Relaxed point defects in Zn2Ti3O8 (P4332)

Each is one defect in a periodic cell, named by the atoms that it adds and removes. Nearby atoms may have rearranged, and its site needn't be the most stable one. Unless it was free, the lattice is the bulk crystal's, which may come from another functional.

One interstitial Co atom (CoO64Ti24Zn16, charge +2, atomic moments summing to 3 μB), loosely relaxed in r2SCAN:
105
Lattice="8.3751 8.3751 0 8.3751 0 -8.3751 0 8.3751 -8.3751" pbc="T T T"
Zn 14.594 14.712 -14.711
Zn 10.485 10.535 -14.592
Ti 7.424 9.419 -13.714
O 13.473 13.461 -13.717
O 7.207 7.46 -13.473
O 9.278 9.537 -13.465
O 11.672 11.638 -13.476
Ti 13.662 11.627 -13.538
Ti 11.508 13.733 -13.51
Zn 8.434 12.499 -12.537
O 11.395 13.455 -11.655
Ti 7.328 7.22 -11.628
O 7.472 9.279 -11.648
O 11.374 9.575 -11.638
O 13.484 11.408 -11.639
Ti 9.521 9.295 -11.525
O 7.444 5.373 -11.382
O 5.365 7.442 -11.379
O 9.287 7.462 -11.403
O 9.555 11.391 -11.356
Ti 11.614 11.517 -11.408
Zn 6.329 10.408 -10.53
Zn 14.717 10.409 -10.494
Zn 10.411 6.225 -10.411
Zn 10.418 14.605 -10.419
O 7.178 7.195 -9.563
O 9.313 9.566 -9.557
O 7.467 3.284 -9.54
Ti 5.137 7.324 -9.548
Ti 13.486 7.336 -9.521
O 11.389 11.625 -9.542
Ti 7.217 13.556 -9.494
Ti 7.23 5.129 -9.423
Ti 9.485 11.398 -9.362
O 7.437 11.632 -9.428
Ti 9.424 3.044 -9.317
O 9.28 5.095 -9.282
O 5.376 5.383 -9.302
O 3.28 7.206 -9.262
O 11.653 7.212 -9.288
O 5.344 9.29 -9.274
O 13.731 9.276 -9.28
O 9.271 13.466 -9.275
Zn 8.319 8.313 -8.434
Zn 4.162 4.25 -8.314
Zn 12.503 4.254 -8.319
O 9.536 3.28 -7.473
O 7.469 5.354 -7.467
O 13.469 7.464 -7.474
O 1.163 7.199 -7.433
O 9.56 7.194 -7.445
O 5.1 7.5 -7.446
Ti 5.168 9.486 -7.439
Ti 13.606 9.527 -7.427
O 9.409 11.608 -7.448
O 7.431 13.593 -7.435
Ti 3.037 7.433 -7.328
Ti 11.407 7.437 -7.329
Co 7.326 11.517 -7.327
O 7.19 0.931 -7.183
O 5.115 2.997 -7.19
Ti 9.315 5.237 -7.23
O 2.968 5.368 -7.212
O 11.377 5.376 -7.181
O 3.269 9.307 -7.223
O 11.65 9.283 -7.213
O 7.236 9.433 -7.208
O 5.248 11.412 -7.224
Ti 9.357 13.676 -7.22
Zn 6.219 6.306 -6.341
Zn 10.526 10.521 -6.227
O 5.374 1.189 -5.376
O 1.178 5.124 -5.384
O 5.084 5.093 -5.356
O 9.566 5.113 -5.377
O 3.262 7.188 -5.393
O 11.631 7.19 -5.368
O 5.379 9.574 -5.384
Ti 7.445 9.357 -5.294
Ti 5.338 3.239 -5.233
O 7.212 11.406 -5.227
O 7.182 3.001 -5.117
O 3.271 3.288 -5.096
Ti 3.144 5.33 -5.11
O 7.217 7.454 -5.114
O 9.277 9.529 -5.099
Zn 4.246 0.06 -4.25
Zn 4.241 8.428 -4.241
Zn 0.065 4.137 -4.124
O 3.006 1.18 -3.255
O 5.095 3.026 -3.275
O 3.025 5.102 -3.279
O 7.452 9.288 -3.299
Ti 7.327 7.229 -3.248
Ti 9.548 9.321 -3.131
O 1.19 2.994 -3.006
Ti 3.248 3.14 -3.029
O 7.435 5.359 -3.019
O 5.387 7.449 -3.001
O 9.268 7.468 -3.019
O 0.931 1.189 -1.191
O 3.008 3.262 -1.183
O 7.205 7.171 -1.181
O 5.383 5.37 -0.94
Zn 8.308 8.354 -0.065

One interstitial Co atom (CoO64Ti24Zn16, charge +4, atomic moments summing to 1 μB), loosely relaxed in r2SCAN:
105
Lattice="8.3751 8.3751 0 8.3751 0 -8.3751 0 8.3751 -8.3751" pbc="T T T"
Zn 14.573 14.704 -14.7
Zn 10.464 10.543 -14.592
Ti 7.418 9.418 -13.72
O 13.474 13.46 -13.7
O 7.209 7.452 -13.484
O 9.277 9.543 -13.459
O 11.7 11.627 -13.495
Ti 13.63 11.636 -13.532
Ti 11.492 13.755 -13.512
Zn 8.438 12.493 -12.557
O 13.514 11.422 -11.653
O 11.384 13.433 -11.651
Ti 7.327 7.211 -11.636
O 7.475 9.284 -11.64
O 11.376 9.599 -11.646
Ti 9.515 9.28 -11.536
O 7.443 5.362 -11.395
O 5.364 7.432 -11.386
O 9.288 7.459 -11.412
Ti 11.631 11.516 -11.399
O 9.532 11.41 -11.316
Zn 6.318 10.392 -10.518
Zn 14.726 10.405 -10.473
Zn 10.409 6.222 -10.412
Zn 10.407 14.596 -10.408
O 7.176 7.203 -9.564
Ti 5.135 7.308 -9.566
O 9.325 9.575 -9.557
O 7.47 3.284 -9.539
Ti 13.462 7.347 -9.519
O 11.392 11.608 -9.516
Ti 7.202 13.572 -9.507
Ti 7.238 5.124 -9.428
Ti 9.523 11.397 -9.373
Ti 9.426 3.049 -9.313
O 9.281 5.096 -9.283
O 5.378 5.385 -9.305
O 11.643 7.222 -9.291
O 5.33 9.289 -9.269
O 13.733 9.269 -9.283
O 9.249 13.444 -9.257
O 3.275 7.197 -9.245
O 7.386 11.573 -9.224
Zn 8.334 8.324 -8.458
Zn 4.191 4.253 -8.305
Zn 12.509 4.267 -8.327
O 9.531 3.285 -7.473
O 7.471 5.352 -7.472
O 13.468 7.452 -7.479
O 1.14 7.189 -7.423
O 9.548 7.207 -7.44
O 5.12 7.528 -7.438
Ti 5.132 9.47 -7.446
Ti 13.603 9.53 -7.422
O 9.257 11.575 -7.4
O 7.394 13.415 -7.374
Ti 3.024 7.445 -7.327
Ti 11.397 7.447 -7.327
O 7.267 9.616 -7.271
O 5.396 11.445 -7.268
Co 7.327 11.514 -7.328
O 7.186 0.932 -7.185
O 5.123 2.995 -7.187
Ti 9.312 5.241 -7.236
O 2.955 5.348 -7.219
O 11.387 5.378 -7.176
O 3.262 9.327 -7.233
O 11.641 9.293 -7.215
Ti 9.399 13.687 -7.211
Zn 6.214 6.285 -6.355
Zn 10.518 10.514 -6.208
O 5.374 1.189 -5.376
O 1.18 5.142 -5.387
O 5.085 5.094 -5.355
O 9.569 5.115 -5.375
O 3.271 7.191 -5.411
O 11.619 7.2 -5.364
O 5.405 9.587 -5.397
O 7.257 11.472 -5.43
Ti 7.451 9.334 -5.272
Ti 5.343 3.233 -5.23
O 7.183 2.999 -5.119
O 3.267 3.29 -5.093
Ti 3.162 5.329 -5.092
O 7.235 7.463 -5.143
O 9.269 9.517 -5.101
Zn 4.249 0.062 -4.249
Zn 4.246 8.436 -4.247
Zn 0.086 4.145 -4.137
O 5.106 3.029 -3.264
O 3.036 5.104 -3.272
Ti 7.327 7.21 -3.258
O 7.436 9.31 -3.338
O 3.011 1.178 -3.245
Ti 9.567 9.325 -3.123
O 1.186 2.988 -3.016
Ti 3.257 3.141 -3.022
O 7.414 5.327 -3.005
O 5.41 7.457 -3.004
O 9.241 7.463 -3.01
O 0.924 1.188 -1.199
O 3.013 3.258 -1.176
O 7.219 7.131 -1.158
O 5.385 5.367 -0.953
Zn 8.306 8.371 -0.064

One interstitial Co atom (CoO64Ti24Zn16, charge +4, atomic moments summing to 1 μB), loosely relaxed in HSE06:
105
Lattice="8.3751 8.3751 0 8.3751 0 -8.3751 0 8.3751 -8.3751" pbc="T T T"
Zn 14.58 14.695 -14.683
Zn 10.454 10.527 -14.608
Ti 7.406 9.417 -13.704
O 13.463 13.432 -13.706
O 7.198 7.462 -13.453
O 9.252 9.557 -13.451
O 11.703 11.616 -13.506
Ti 13.623 11.628 -13.533
Ti 11.492 13.741 -13.528
Zn 8.427 12.502 -12.57
O 11.351 9.611 -11.66
O 13.487 11.418 -11.666
O 11.373 13.423 -11.68
Ti 7.327 7.226 -11.622
O 7.473 9.289 -11.635
Ti 9.501 9.294 -11.537
O 7.454 5.394 -11.384
O 5.37 7.445 -11.355
O 9.284 7.489 -11.398
Ti 11.617 11.515 -11.417
O 9.53 11.416 -11.321
Zn 6.303 10.391 -10.509
Zn 14.709 10.42 -10.46
Zn 10.417 6.231 -10.42
Zn 10.415 14.605 -10.418
O 7.18 7.208 -9.558
Ti 5.149 7.306 -9.55
O 9.319 9.605 -9.567
O 7.474 3.313 -9.549
Ti 13.478 7.347 -9.501
O 11.374 11.613 -9.543
Ti 7.219 13.587 -9.504
Ti 7.25 5.139 -9.427
Ti 9.515 11.407 -9.39
Ti 9.423 3.064 -9.328
O 9.283 5.1 -9.286
O 5.403 5.393 -9.287
O 11.675 7.21 -9.286
O 13.747 9.259 -9.254
O 9.255 13.445 -9.258
O 3.301 7.184 -9.235
O 5.332 9.277 -9.241
O 7.379 11.589 -9.208
Zn 8.348 8.334 -8.453
Zn 16.694 8.385 -8.425
Zn 4.201 4.238 -8.316
Zn 12.518 4.263 -8.345
O 9.543 3.289 -7.502
O 7.5 5.361 -7.477
O 9.578 7.198 -7.455
O 13.475 7.448 -7.473
O 1.169 7.18 -7.43
O 5.125 7.521 -7.43
Ti 5.142 9.453 -7.439
Ti 13.604 9.516 -7.407
O 9.236 11.576 -7.41
O 7.412 13.405 -7.377
Ti 3.039 7.429 -7.329
Ti 11.412 7.433 -7.329
O 7.27 9.629 -7.254
O 5.418 11.434 -7.268
Co 7.328 11.515 -7.328
O 7.18 0.921 -7.155
O 5.11 2.967 -7.179
Ti 9.326 5.24 -7.25
O 2.951 5.34 -7.227
O 11.392 5.372 -7.182
O 3.281 9.3 -7.231
O 11.648 9.265 -7.202
Ti 9.405 13.689 -7.216
Zn 6.227 6.271 -6.343
Zn 10.51 10.498 -6.207
O 5.371 1.185 -5.371
O 1.193 5.136 -5.412
O 5.077 5.066 -5.367
O 9.579 5.099 -5.402
O 3.286 7.165 -5.423
O 11.632 7.17 -5.371
O 5.4 9.587 -5.4
O 7.246 11.471 -5.446
Ti 7.433 9.334 -5.26
Ti 5.328 3.22 -5.229
O 7.154 2.992 -5.107
O 3.262 3.287 -5.098
Ti 3.163 5.317 -5.105
O 7.231 7.473 -5.117
O 9.236 9.527 -5.095
Zn 4.239 0.052 -4.238
Zn 4.24 8.428 -4.239
Zn 0.076 4.165 -4.148
O 2.978 1.184 -3.26
O 5.076 3.015 -3.271
O 3.026 5.099 -3.3
O 7.423 9.317 -3.337
Ti 7.328 7.225 -3.244
Ti 9.549 9.344 -3.125
O 1.179 2.996 -3.021
Ti 3.243 3.141 -3.036
O 7.423 5.353 -2.993
O 5.424 7.469 -2.976
O 9.23 7.493 -3
O 0.906 1.217 -1.211
O 3.005 3.27 -1.205
O 7.229 7.132 -1.152
O 5.416 5.374 -0.945

One interstitial Co atom (CoO64Ti24Zn16, charge +3), loosely relaxed in HSE06:
105
Lattice="8.3751 8.3751 0 8.3751 0 -8.3751 0 8.3751 -8.3751" pbc="T T T"
Zn 14.598 14.691 -14.697
Zn 10.47 10.526 -14.606
Ti 7.409 9.418 -13.701
O 13.467 13.436 -13.713
O 9.253 9.558 -13.454
O 11.699 11.624 -13.498
Ti 13.654 11.628 -13.543
Ti 11.5 13.73 -13.527
O 7.197 7.464 -13.45
Zn 8.425 12.507 -12.559
O 11.351 9.602 -11.658
O 13.479 11.414 -11.663
O 11.376 13.431 -11.68
Ti 7.327 7.228 -11.618
O 7.47 9.288 -11.638
Ti 9.503 9.304 -11.531
O 7.456 5.396 -11.381
O 5.37 7.448 -11.352
O 9.283 7.492 -11.397
Ti 11.612 11.515 -11.418
O 9.532 11.409 -11.332
Zn 6.32 10.413 -10.505
Zn 14.71 10.42 -10.471
Zn 10.417 6.231 -10.42
Zn 10.415 14.603 -10.417
O 7.183 7.206 -9.557
O 9.314 9.597 -9.565
O 7.473 3.315 -9.549
Ti 5.15 7.313 -9.541
Ti 13.487 7.344 -9.504
O 11.368 11.621 -9.55
Ti 7.214 13.563 -9.487
Ti 7.246 5.144 -9.426
Ti 9.49 11.405 -9.378
Ti 9.423 3.06 -9.331
O 9.283 5.098 -9.285
O 5.401 5.391 -9.287
O 11.676 7.207 -9.285
O 13.744 9.265 -9.255
O 7.399 11.609 -9.268
O 9.262 13.451 -9.263
O 3.303 7.187 -9.243
O 5.34 9.28 -9.248
Zn 8.333 8.339 -8.431
Zn 16.691 8.372 -8.428
Zn 4.185 4.239 -8.318
Zn 12.525 4.245 -8.334
O 9.546 3.287 -7.502
O 7.501 5.362 -7.476
O 9.582 7.194 -7.456
O 13.475 7.451 -7.471
O 1.175 7.182 -7.434
O 5.122 7.512 -7.437
Ti 5.168 9.466 -7.439
Ti 13.604 9.512 -7.411
O 9.265 11.586 -7.424
O 7.422 13.457 -7.401
Ti 3.044 7.428 -7.328
Ti 11.416 7.429 -7.329
O 5.386 11.422 -7.256
Co 7.326 11.518 -7.328
O 7.18 0.921 -7.155
O 5.106 2.966 -7.181
Ti 9.33 5.238 -7.246
O 2.955 5.345 -7.22
O 11.391 5.369 -7.185
O 3.287 9.294 -7.224
O 11.649 9.262 -7.201
O 7.256 9.578 -7.234
Ti 9.379 13.679 -7.218
Zn 6.229 6.283 -6.338
Zn 10.502 10.51 -6.226
O 5.371 1.186 -5.373
O 1.188 5.128 -5.409
O 5.077 5.067 -5.369
O 9.578 5.097 -5.402
O 3.282 7.165 -5.415
O 11.636 7.166 -5.372
O 5.393 9.582 -5.394
O 7.234 11.444 -5.389
Ti 7.438 9.352 -5.276
Ti 5.324 3.224 -5.23
O 7.153 2.994 -5.106
O 3.262 3.284 -5.101
Ti 3.154 5.317 -5.116
O 7.223 7.474 -5.107
O 9.247 9.527 -5.093
Zn 4.237 0.052 -4.238
Zn 0.056 4.147 -4.152
Zn 4.241 8.429 -4.241
O 2.975 1.185 -3.261
O 5.073 3.014 -3.275
O 3.02 5.098 -3.305
O 7.433 9.313 -3.324
Ti 7.328 7.231 -3.24
Ti 9.539 9.34 -3.128
O 1.181 2.997 -3.018
Ti 3.24 3.142 -3.04
O 7.431 5.365 -2.994
O 5.413 7.468 -2.976
O 9.241 7.492 -3.001
O 0.909 1.215 -1.204
O 3.004 3.272 -1.208
O 7.218 7.143 -1.16
O 5.407 5.376 -0.943

One interstitial Co atom (CoO64Ti24Zn16, charge +2, atomic moments summing to 2.9 μB), relaxed in HSE06:
105
Lattice="8.3751 8.3751 0 8.3751 0 -8.3751 0 8.3751 -8.3751" pbc="T T T"
Zn 14.601 14.707 -14.7
Zn 10.479 10.523 -14.605
Ti 7.411 9.42 -13.701
O 13.469 13.431 -13.728
O 9.252 9.552 -13.457
O 11.672 11.631 -13.481
Ti 13.652 11.611 -13.54
Ti 11.51 13.72 -13.525
O 7.196 7.469 -13.444
Zn 8.425 12.511 -12.548
O 11.386 13.448 -11.683
Ti 7.327 7.234 -11.613
O 7.469 9.284 -11.646
O 11.346 9.584 -11.648
O 13.458 11.4 -11.65
Ti 9.506 9.31 -11.525
O 7.454 5.401 -11.374
O 5.37 7.453 -11.351
O 9.281 7.492 -11.392
O 9.552 11.399 -11.36
Ti 11.6 11.517 -11.426
Zn 6.32 10.415 -10.523
Zn 14.707 10.419 -10.483
Zn 10.417 6.232 -10.418
Zn 10.426 14.614 -10.427
O 7.471 3.312 -9.55
O 7.183 7.199 -9.56
O 9.3 9.599 -9.563
O 11.377 11.634 -9.57
Ti 5.15 7.322 -9.534
Ti 13.498 7.334 -9.507
Ti 7.232 13.566 -9.491
Ti 7.242 5.142 -9.423
Ti 9.483 11.416 -9.376
O 7.437 11.653 -9.43
Ti 9.422 3.057 -9.331
O 9.283 5.098 -9.285
O 5.402 5.389 -9.29
O 3.307 7.196 -9.258
O 11.68 7.201 -9.283
O 13.742 9.267 -9.253
O 9.278 13.47 -9.279
O 5.354 9.282 -9.243
Zn 8.331 8.322 -8.428
Zn 4.172 4.238 -8.323
Zn 12.511 4.242 -8.332
O 9.547 3.285 -7.5
O 7.498 5.363 -7.473
O 9.587 7.187 -7.456
O 13.472 7.459 -7.47
O 9.419 11.622 -7.465
O 1.194 7.194 -7.443
O 5.104 7.487 -7.443
Ti 5.162 9.466 -7.424
Ti 13.606 9.513 -7.414
O 7.463 13.609 -7.437
Ti 3.053 7.416 -7.329
Ti 11.419 7.425 -7.329
Co 7.325 11.518 -7.328
O 7.183 0.92 -7.157
O 5.105 2.97 -7.184
Ti 9.329 5.237 -7.243
O 2.98 5.364 -7.214
O 11.384 5.371 -7.186
O 3.274 9.275 -7.215
O 11.656 9.257 -7.201
O 7.221 9.424 -7.192
O 5.236 11.38 -7.22
Ti 9.377 13.682 -7.234
Zn 6.23 6.295 -6.332
Zn 10.521 10.512 -6.229
O 5.371 1.186 -5.372
O 1.186 5.113 -5.414
O 5.079 5.066 -5.366
O 9.576 5.1 -5.404
O 3.272 7.16 -5.399
O 11.642 7.163 -5.374
O 5.374 9.566 -5.378
Ti 7.427 9.36 -5.281
Ti 5.325 3.226 -5.233
O 7.19 11.407 -5.227
O 7.156 2.996 -5.105
O 3.269 3.284 -5.098
Ti 3.146 5.317 -5.123
O 7.209 7.466 -5.087
O 9.244 9.542 -5.095
Zn 4.237 0.051 -4.239
Zn 4.23 8.418 -4.231
Zn 0.054 4.147 -4.134
O 2.975 1.187 -3.266
O 5.067 3.015 -3.282
O 3.015 5.097 -3.306
O 7.444 9.292 -3.296
Ti 7.326 7.244 -3.231
Ti 9.532 9.337 -3.133
O 1.184 2.999 -3.01
Ti 3.235 3.141 -3.043
O 7.444 5.385 -3.007
O 5.395 7.458 -2.973
O 9.26 7.496 -3.011
O 0.915 1.216 -1.201
O 2.999 3.272 -1.212
O 7.212 7.171 -1.177
O 5.412 5.374 -0.929
Zn 8.32 8.362 -0.053

One interstitial Co atom (CoO64Ti24Zn16, charge +1, atomic moments summing to 2 μB), relaxed in HSE06:
105
Lattice="8.3751 8.3751 0 8.3751 0 -8.3751 0 8.3751 -8.3751" pbc="T T T"
Zn 14.591 14.735 -14.677
Zn 10.507 10.525 -14.601
Ti 7.422 9.428 -13.694
O 13.47 13.451 -13.719
Ti 13.682 11.625 -13.572
O 9.26 9.556 -13.459
O 11.677 11.65 -13.479
Ti 11.511 13.713 -13.512
O 7.204 7.48 -13.432
Zn 8.424 12.518 -12.517
O 13.462 11.404 -11.658
O 11.384 13.46 -11.674
Ti 7.333 7.239 -11.601
O 7.477 9.286 -11.647
O 11.359 9.581 -11.645
Ti 9.522 9.322 -11.519
O 7.457 5.405 -11.365
O 9.286 7.495 -11.387
O 9.564 11.388 -11.364
Ti 11.609 11.522 -11.408
O 5.378 7.459 -11.341
Zn 6.312 10.404 -10.538
Zn 14.709 10.426 -10.497
Zn 10.422 6.236 -10.413
Zn 10.416 14.605 -10.407
O 7.19 7.196 -9.554
O 9.304 9.587 -9.564
O 11.377 11.644 -9.575
O 7.474 3.314 -9.543
Ti 5.144 7.324 -9.515
Ti 13.507 7.342 -9.512
O 7.442 11.654 -9.516
Ti 7.242 5.145 -9.413
Ti 9.43 11.414 -9.352
Ti 7.225 13.553 -9.42
Ti 9.423 3.056 -9.322
O 9.286 5.101 -9.277
O 5.405 5.385 -9.282
O 3.308 7.196 -9.261
O 11.681 7.21 -9.275
O 5.357 9.282 -9.252
O 9.271 13.461 -9.261
O 13.743 9.282 -9.25
Zn 8.337 8.318 -8.424
Zn 4.153 4.238 -8.318
Zn 12.505 4.248 -8.326
O 9.55 3.287 -7.49
O 7.5 5.366 -7.464
O 5.113 7.49 -7.451
O 13.473 7.47 -7.467
O 9.523 11.632 -7.455
O 1.211 7.192 -7.443
O 9.591 7.188 -7.446
Ti 5.211 9.498 -7.428
Ti 13.615 9.517 -7.411
Co 7.396 11.587 -7.392
O 7.466 13.714 -7.433
Ti 3.048 7.426 -7.321
Ti 11.425 7.425 -7.323
O 7.187 0.922 -7.152
O 5.108 2.976 -7.177
Ti 9.332 5.237 -7.231
O 2.999 5.377 -7.19
O 11.381 5.377 -7.179
O 3.294 9.277 -7.205
O 11.665 9.256 -7.195
O 7.225 9.389 -7.19
O 5.2 11.39 -7.214
Ti 9.367 13.625 -7.215
Zn 6.236 6.32 -6.325
Zn 10.546 10.503 -6.206
O 5.375 1.189 -5.365
O 1.2 5.118 -5.387
O 5.094 5.074 -5.356
O 9.572 5.103 -5.394
O 3.281 7.173 -5.382
O 11.648 7.165 -5.369
O 5.39 9.581 -5.381
Ti 7.437 9.398 -5.297
Ti 5.329 3.235 -5.229
O 7.2 11.414 -5.19
O 7.162 3.001 -5.097
O 3.281 3.292 -5.088
Ti 3.154 5.336 -5.123
O 7.212 7.483 -5.077
O 9.261 9.544 -5.084
Zn 4.239 0.052 -4.228
Zn 4.249 8.438 -4.238
Zn 0.058 4.151 -4.121
O 2.976 1.194 -3.263
O 5.067 3.021 -3.28
O 3.024 5.101 -3.297
O 7.46 9.303 -3.29
Ti 7.332 7.233 -3.225
Ti 9.524 9.335 -3.126
O 1.189 3.004 -2.998
Ti 3.235 3.147 -3.04
O 7.453 5.4 -2.992
O 5.39 7.467 -2.973
O 9.27 7.497 -2.998
O 0.916 1.219 -1.187
O 2.999 3.274 -1.207
O 7.199 7.188 -1.178
O 5.397 5.387 -0.919
Zn 8.329 8.342 -0.04

One interstitial Ni atom (NiO64Ti24Zn16, charge +2, atomic moments summing to 1.9 μB), relaxed in r2SCAN:
105
Lattice="8.3751 8.3751 0 8.3751 0 -8.3751 0 8.3751 -8.3751" pbc="T T T"
Zn 14.598 14.709 -14.71
Zn 10.49 10.532 -14.596
Ti 7.424 9.419 -13.713
O 13.475 13.46 -13.715
O 7.208 7.461 -13.472
O 9.278 9.542 -13.464
O 11.676 11.638 -13.479
Ti 13.668 11.625 -13.547
Ti 11.507 13.735 -13.512
Zn 8.436 12.5 -12.538
O 11.394 13.454 -11.657
Ti 7.327 7.221 -11.626
O 7.471 9.283 -11.647
O 11.373 9.579 -11.639
O 13.488 11.41 -11.644
Ti 9.517 9.298 -11.523
O 7.446 5.374 -11.384
O 5.366 7.442 -11.379
O 9.288 7.465 -11.402
O 9.552 11.395 -11.353
Ti 11.618 11.516 -11.413
Zn 6.332 10.412 -10.523
Zn 14.716 10.409 -10.493
Zn 10.411 6.224 -10.413
Zn 10.417 14.606 -10.419
O 7.181 7.195 -9.563
O 9.313 9.574 -9.556
O 7.466 3.285 -9.541
Ti 5.135 7.321 -9.547
Ti 13.485 7.336 -9.519
O 11.387 11.623 -9.542
Ti 7.218 13.548 -9.484
Ti 7.232 5.131 -9.425
Ti 9.485 11.408 -9.36
O 7.427 11.627 -9.399
Ti 9.423 3.044 -9.318
O 9.281 5.095 -9.283
O 5.377 5.38 -9.303
O 3.28 7.206 -9.265
O 11.652 7.213 -9.289
O 5.342 9.288 -9.271
O 13.73 9.276 -9.28
O 9.275 13.464 -9.277
Zn 8.319 8.319 -8.437
Zn 4.163 4.25 -8.312
Zn 12.505 4.251 -8.321
O 9.537 3.28 -7.473
O 7.472 5.353 -7.468
O 13.47 7.461 -7.473
O 1.165 7.2 -7.434
O 9.559 7.197 -7.446
O 5.102 7.491 -7.449
Ti 5.171 9.483 -7.437
Ti 13.606 9.525 -7.425
O 9.396 11.615 -7.439
O 7.437 13.586 -7.429
Ti 3.036 7.434 -7.328
Ti 11.406 7.438 -7.329
Ni 7.326 11.516 -7.327
O 7.189 0.931 -7.183
O 5.116 2.996 -7.19
Ti 9.317 5.238 -7.232
O 2.975 5.365 -7.207
O 11.381 5.375 -7.182
O 3.267 9.304 -7.222
O 11.647 9.285 -7.212
O 7.227 9.445 -7.218
O 5.254 11.406 -7.229
Ti 9.361 13.674 -7.22
Zn 6.219 6.304 -6.343
Zn 10.521 10.521 -6.224
O 5.374 1.188 -5.375
O 1.179 5.126 -5.386
O 5.087 5.091 -5.354
O 9.567 5.115 -5.377
O 3.262 7.187 -5.391
O 11.63 7.192 -5.368
O 5.379 9.569 -5.381
Ti 7.435 9.358 -5.294
O 7.215 11.417 -5.255
Ti 5.337 3.237 -5.232
O 7.182 3.002 -5.116
O 3.271 3.285 -5.096
Ti 3.147 5.331 -5.111
O 7.219 7.456 -5.115
O 9.27 9.529 -5.101
Zn 4.247 0.06 -4.247
Zn 4.24 8.429 -4.241
Zn 0.06 4.134 -4.131
O 3.003 1.18 -3.256
O 5.095 3.024 -3.273
O 3.027 5.101 -3.279
O 7.448 9.291 -3.304
Ti 7.328 7.223 -3.244
Ti 9.546 9.325 -3.134
O 1.186 2.995 -3.008
Ti 3.248 3.141 -3.031
O 7.433 5.354 -3.013
O 5.389 7.449 -3
O 9.264 7.47 -3.019
O 0.926 1.19 -1.192
O 3.007 3.261 -1.185
O 7.205 7.165 -1.179
O 5.384 5.367 -0.942
Zn 8.311 8.35 -0.062

One interstitial Ni atom (NiO64Ti24Zn16), relaxed in r2SCAN:
105
Lattice="8.3751 8.3751 0 8.3751 0 -8.3751 0 8.3751 -8.3751" pbc="T T T"
Zn 14.552 14.771 -14.671
Zn 10.522 10.531 -14.608
Ti 7.443 9.432 -13.72
O 13.475 13.475 -13.719
Ti 13.714 11.63 -13.591
O 7.216 7.481 -13.466
O 9.29 9.542 -13.485
O 11.677 11.658 -13.494
Ti 11.516 13.714 -13.514
Zn 8.434 12.509 -12.514
O 7.487 9.278 -11.672
O 13.486 11.409 -11.664
O 11.407 13.478 -11.669
Ti 7.342 7.228 -11.624
O 11.389 9.568 -11.644
Ti 9.541 9.315 -11.521
O 7.45 5.377 -11.387
O 5.38 7.456 -11.377
O 9.297 7.466 -11.415
O 9.581 11.379 -11.395
Ti 11.621 11.522 -11.405
Zn 6.294 10.365 -10.586
Zn 14.718 10.419 -10.524
Zn 10.418 6.23 -10.42
Zn 10.425 14.611 -10.425
O 7.198 7.194 -9.57
O 9.317 9.556 -9.581
O 7.419 11.617 -9.626
O 11.404 11.647 -9.576
O 7.471 3.289 -9.545
Ti 5.138 7.327 -9.528
Ti 13.501 7.332 -9.542
Ti 7.233 5.135 -9.429
Ti 9.407 11.419 -9.351
Ti 7.232 13.539 -9.411
Ti 9.429 3.044 -9.324
O 9.287 5.099 -9.288
O 5.385 5.376 -9.306
O 3.293 7.217 -9.29
O 11.653 7.225 -9.297
O 5.345 9.287 -9.289
O 13.731 9.296 -9.292
O 9.298 13.487 -9.298
Zn 8.327 8.33 -8.441
Zn 4.138 4.247 -8.321
Zn 12.52 4.252 -8.327
Ni 7.662 11.864 -7.682
O 9.542 3.283 -7.477
O 7.477 5.356 -7.471
O 1.2 7.219 -7.457
O 9.565 7.199 -7.451
O 5.118 7.489 -7.472
O 13.466 7.483 -7.488
Ti 5.215 9.525 -7.443
Ti 13.619 9.53 -7.445
O 9.616 11.606 -7.431
O 7.43 13.81 -7.419
Ti 3.028 7.434 -7.336
Ti 11.416 7.437 -7.343
O 7.195 0.935 -7.194
O 5.122 3.004 -7.197
Ti 9.324 5.241 -7.233
O 3.018 5.394 -7.193
O 11.381 5.381 -7.199
O 3.29 9.3 -7.222
O 11.667 9.279 -7.218
O 7.224 9.384 -7.209
O 5.203 11.398 -7.224
Ti 9.349 13.596 -7.233
Zn 6.232 6.335 -6.343
Zn 10.581 10.485 -6.179
O 5.38 1.193 -5.382
O 1.204 5.129 -5.369
O 5.108 5.103 -5.356
O 9.565 5.116 -5.385
O 3.268 7.201 -5.381
O 11.646 7.189 -5.382
O 5.386 9.574 -5.387
Ti 7.442 9.404 -5.34
Ti 5.342 3.257 -5.246
O 7.209 11.409 -5.193
O 7.191 3.008 -5.122
O 3.295 3.3 -5.092
Ti 3.143 5.353 -5.128
O 7.22 7.477 -5.113
O 9.288 9.531 -5.1
Zn 4.255 8.442 -4.255
Zn 4.249 0.06 -4.249
Zn 0.065 4.14 -4.143
O 3.002 1.193 -3.271
O 5.09 3.031 -3.294
O 3.04 5.11 -3.28
O 7.472 9.304 -3.301
Ti 7.335 7.218 -3.248
Ti 9.528 9.325 -3.141
O 1.195 3.01 -3.006
Ti 3.248 3.155 -3.041
O 7.458 5.389 -3.031
O 5.379 7.454 -3.015
O 9.29 7.48 -3.031
O 0.93 1.197 -1.189
O 3.012 3.264 -1.19
O 7.191 7.206 -1.207
O 5.368 5.392 -0.945
Zn 8.32 8.325 -0.061
